Relaxed point defects in CoFeSi2 (P21)

Each is one defect in a periodic cell, named by the atoms that it adds and removes. Nearby atoms may have rearranged, and its site needn't be the most stable one. Unless it was free, the lattice is the bulk crystal's, which may come from another functional.

Ga in place of one Fe atom (Co18Fe17GaSi36, net moment 19 μB), relaxed in r2SCAN:
72
Lattice="-0.0046 -8.8092 -4.4086 -8.8141 -4.4046 -0.0246 -4.4163 0 -8.8295" pbc="T T T"
Fe -7.23 -9.432 -11.552
Si -12.61 -11.863 -11.45
Si -8.123 -7.3 -11.45
Ga -11.707 -9.501 -11.447
Fe -10.47 -11.551 -10.564
Si -9.376 -9.508 -10.643
Si -5.117 -9.526 -10.636
Fe -10.404 -7.277 -10.605
Si -5.287 -5.087 -10.552
Fe -6.002 -7.242 -10.54
Co -3.807 -3.854 -9.362
Si -7.293 -10.313 -9.254
Co -8.205 -8.174 -9.299
Co -3.808 -8.209 -9.282
Si -11.697 -5.92 -9.281
Co -8.218 -3.79 -9.314
Si -7.338 -5.919 -9.25
Si -11.716 -10.401 -9.094
Si -10.33 -12.517 -8.432
Co -9.43 -10.385 -8.367
Si -10.347 -8.11 -8.44
Si -5.929 -8.104 -8.408
Co -9.444 -5.997 -8.381
Si -10.335 -3.687 -8.431
Si -5.929 -3.69 -8.402
Co -5.007 -1.593 -8.368
Co -5.044 -5.987 -8.344
Fe -11.625 -5.044 -7.151
Fe -7.251 -9.414 -7.141
Fe -2.833 -9.422 -7.118
Fe -7.253 -5.016 -7.132
Fe -2.83 -5.004 -7.087
Si -8.133 -2.887 -7.057
Si -8.124 -11.702 -7.048
Si -8.133 -7.282 -7.014
Si -3.724 -7.298 -6.99
Si -3.709 -2.889 -7.021
Si -9.517 -5.084 -6.258
Si -9.511 -9.47 -6.23
Si -5.109 -9.488 -6.247
Si -5.121 -5.082 -6.227
Fe -10.393 -7.223 -6.148
Fe -5.992 -7.215 -6.142
Fe -1.569 -7.207 -6.119
Fe -5.995 -2.823 -6.14
Si -7.31 -10.315 -4.988
Co -8.196 -12.597 -4.908
Co -8.165 -8.184 -4.86
Co -3.786 -8.194 -4.897
Si -7.297 -5.886 -4.858
Co -8.221 -3.771 -4.925
Co -3.798 -3.783 -4.899
Si -2.884 -5.896 -4.837
Si -2.893 -1.513 -4.834
Co -5.052 -10.352 -3.969
Si -5.888 -8.074 -4.04
Si -1.517 -8.096 -4.006
Co -9.437 -5.964 -3.984
Co -5.012 -5.978 -3.951
Si -5.917 -3.699 -4.016
Si -1.504 -3.704 -3.994
Co -5.016 -1.584 -3.953
Co -0.536 -5.979 -3.867
Fe -7.233 -5.01 -2.724
Fe -2.855 -5.019 -2.726
Si -8.139 -7.154 -2.616
Si -3.71 -2.887 -2.614
Si -9.524 -5.074 -1.833
Si -5.108 -5.1 -1.826
Fe -5.971 -2.829 -1.75
Fe -1.578 -2.819 -1.724
Si -2.893 -1.508 -0.441

Ga in place of one Co atom (Co17Fe18GaSi36, net moment 18 μB), relaxed in r2SCAN:
72
Lattice="-0.0046 -8.8092 -4.4086 -8.8141 -4.4046 -0.0246 -4.4163 0 -8.8295" pbc="T T T"
Co -9.449 -10.411 -12.776
Si -12.524 -11.688 -11.584
Fe -11.665 -9.422 -11.552
Fe -7.264 -9.436 -11.545
Si -8.118 -7.291 -11.436
Si -9.518 -9.504 -10.672
Si -5.145 -9.532 -10.675
Fe -10.406 -7.226 -10.55
Si -5.12 -5.107 -10.633
Fe -10.454 -11.626 -10.5
Fe -5.955 -7.266 -10.541
Si -7.307 -10.309 -9.275
Si -11.636 -10.148 -9.279
Co -8.222 -8.184 -9.325
Ga -3.708 -8.115 -9.254
Si -11.715 -5.906 -9.269
Si -7.296 -5.903 -9.274
Co -8.22 -3.793 -9.318
Co -3.833 -3.76 -9.308
Si -10.183 -12.513 -8.356
Co -9.414 -10.379 -8.373
Si -10.328 -8.081 -8.41
Si -6.056 -8.097 -8.404
Co -9.429 -5.981 -8.369
Co -4.97 -6.036 -8.354
Si -10.337 -3.723 -8.413
Si -5.947 -3.708 -8.422
Co -5.034 -1.594 -8.376
Fe -2.848 -9.366 -7.186
Fe -7.263 -9.44 -7.12
Fe -11.69 -5.037 -7.116
Fe -7.246 -5.034 -7.141
Fe -2.834 -5.012 -7.105
Si -8.1 -11.691 -7.021
Si -8.131 -7.287 -7.016
Si -8.131 -2.9 -7.04
Si -3.729 -2.894 -7.018
Si -3.72 -7.227 -6.87
Si -5.111 -9.505 -6.251
Si -9.52 -9.496 -6.247
Fe -10.387 -7.239 -6.156
Si -9.537 -5.087 -6.248
Si -5.128 -5.089 -6.245
Fe -5.989 -7.237 -6.132
Fe -1.572 -7.225 -6.107
Fe -5.999 -2.837 -6.143
Co -8.209 -12.609 -4.915
Si -7.297 -10.3 -4.859
Co -8.213 -8.193 -4.903
Co -3.811 -8.218 -4.872
Si -7.297 -5.911 -4.854
Co -8.187 -3.795 -4.929
Co -3.817 -3.804 -4.887
Si -2.887 -5.897 -4.817
Si -2.904 -1.635 -4.828
Si -5.931 -8.108 -3.996
Si -1.519 -8.121 -3.987
Co -9.427 -5.99 -3.969
Si -5.928 -3.705 -3.999
Si -1.511 -3.712 -3.981
Co -5.045 -1.57 -3.982
Co -5.017 -5.998 -3.947
Co -0.628 -5.978 -3.949
Fe -7.244 -5.023 -2.725
Fe -2.834 -5.024 -2.7
Si -8.12 -7.286 -2.625
Si -3.734 -2.88 -2.609
Si -9.532 -5.104 -1.834
Si -5.114 -5.097 -1.828
Fe -5.983 -2.827 -1.717
Fe -1.596 -2.815 -1.727
Si -2.906 -1.512 -0.441

Ga in place of one Si atom (Co18Fe18GaSi35, net moment 20.2 μB), relaxed in r2SCAN:
72
Lattice="-0.0046 -8.8092 -4.4086 -8.8141 -4.4046 -0.0246 -4.4163 0 -8.8295" pbc="T T T"
Si -12.587 -11.716 -11.45
Fe -11.68 -9.445 -11.548
Fe -7.191 -9.419 -11.549
Si -8.12 -7.296 -11.431
Fe -10.451 -11.649 -10.571
Ga -9.481 -9.484 -10.643
Si -5.101 -9.503 -10.636
Fe -10.418 -7.195 -10.56
Si -5.119 -5.09 -10.637
Fe -5.991 -7.216 -10.543
Si -11.717 -10.317 -9.255
Co -3.816 -8.197 -9.292
Co -8.173 -8.145 -9.269
Si -11.713 -5.901 -9.264
Si -7.302 -5.901 -9.25
Co -8.206 -3.794 -9.322
Co -3.807 -3.792 -9.301
Si -7.305 -10.297 -9.248
Si -10.34 -12.508 -8.424
Si -10.326 -8.102 -8.43
Si -5.928 -8.1 -8.404
Co -9.429 -5.982 -8.366
Si -10.328 -3.708 -8.444
Si -5.925 -3.699 -8.413
Co -5.008 -1.589 -8.356
Co -9.422 -10.412 -8.329
Co -5.02 -5.988 -8.348
Fe -7.231 -9.424 -7.117
Fe -2.83 -9.424 -7.114
Fe -11.635 -5.005 -7.136
Fe -7.235 -5.013 -7.125
Fe -2.828 -5.015 -7.114
Si -8.119 -11.702 -7.025
Si -8.118 -7.289 -7.024
Si -3.716 -7.294 -7.01
Si -8.123 -2.885 -7.041
Si -3.715 -2.892 -7.015
Si -9.516 -9.493 -6.241
Si -5.103 -9.499 -6.233
Si -9.502 -5.098 -6.247
Si -5.106 -5.09 -6.23
Fe -10.403 -7.214 -6.146
Fe -5.991 -7.219 -6.127
Fe -1.587 -7.222 -6.117
Fe -5.994 -2.815 -6.132
Co -8.209 -12.599 -4.907
Si -7.298 -10.311 -4.859
Co -8.21 -8.192 -4.905
Co -3.8 -8.193 -4.892
Co -8.215 -3.783 -4.913
Co -3.803 -3.786 -4.893
Si -7.3 -5.9 -4.846
Si -2.897 -5.903 -4.836
Si -2.896 -1.498 -4.831
Co -5.016 -10.418 -3.997
Si -5.923 -8.117 -4.003
Si -1.512 -8.099 -4.001
Co -9.425 -5.987 -3.963
Si -5.925 -3.702 -4.008
Si -1.518 -3.699 -3.994
Co -5.014 -5.993 -3.947
Co -0.613 -5.981 -3.943
Co -5.015 -1.588 -3.946
Fe -7.239 -5.019 -2.722
Fe -2.826 -5.019 -2.708
Si -8.132 -7.286 -2.618
Si -3.708 -2.889 -2.609
Si -9.511 -5.09 -1.839
Si -5.1 -5.087 -1.831
Fe -5.985 -2.826 -1.738
Fe -1.578 -2.816 -1.714
Si -2.885 -1.497 -0.429
